Relaxed crystal structures

LaMg2FeH8 (P-3m1), relaxed in r2SCAN:
{"group": "P-3m1", "cell": {"a": 4.413, "c": 6.493}, "sites": [["La", "1a", 0, 0, 0], ["Mg", "2d", "1/3", "2/3", 0.3811], ["Fe", "1b", 0, 0, 0.5], ["H", "2d", "1/3", "2/3", 0.0764], ["H", "6i", 0.1607, 0.8393, 0.6506]]}

Na2MgFeH6 (P-3m1), relaxed in r2SCAN:
{"group": "P-3m1", "cell": {"a": 5.204, "c": 4.801}, "sites": [["Na", "2d", "1/3", "2/3", 0.376], ["Mg", "1a", 0, 0, 0], ["Fe", "1b", 0, 0, 0.5], ["H", "6i", 0.1461, 0.8539, 0.692]]}

Li2MgFeH6 (P-3m1), relaxed in r2SCAN:
{"group": "P-3m1", "cell": {"a": 4.747, "c": 4.823}, "sites": [["Li", "2d", "1/3", "2/3", 0.4347], ["Mg", "1a", 0, 0, 0], ["Fe", "1b", 0, 0, 0.5], ["H", "6i", 0.1575, 0.8425, 0.6892]]}

Mg2FeH6 (P-3m1), relaxed in r2SCAN:
{"group": "P-3m1", "cell": {"a": 4.403, "c": 4.702}, "sites": [["Mg", "2d", "1/3", "2/3", 0.3523], ["Fe", "1b", 0, 0, 0.5], ["H", "6i", 0.1594, 0.8406, 0.708]]}

CaMgFeH6 (P-3m1), relaxed in PBE:
{"group": "P-3m1", "cell": {"a": 4.575, "c": 9.261}, "sites": [["Ca", "1a", 0, 0, 0], ["Ca", "1b", 0, 0, 0.5], ["Mg", "2d", "1/3", "2/3", 0.7542], ["Fe", "2d", "1/3", "2/3", 0.2721], ["H", "6i", 0.1628, 0.8372, 0.1892], ["H", "6i", 0.4801, 0.5199, 0.386]]}
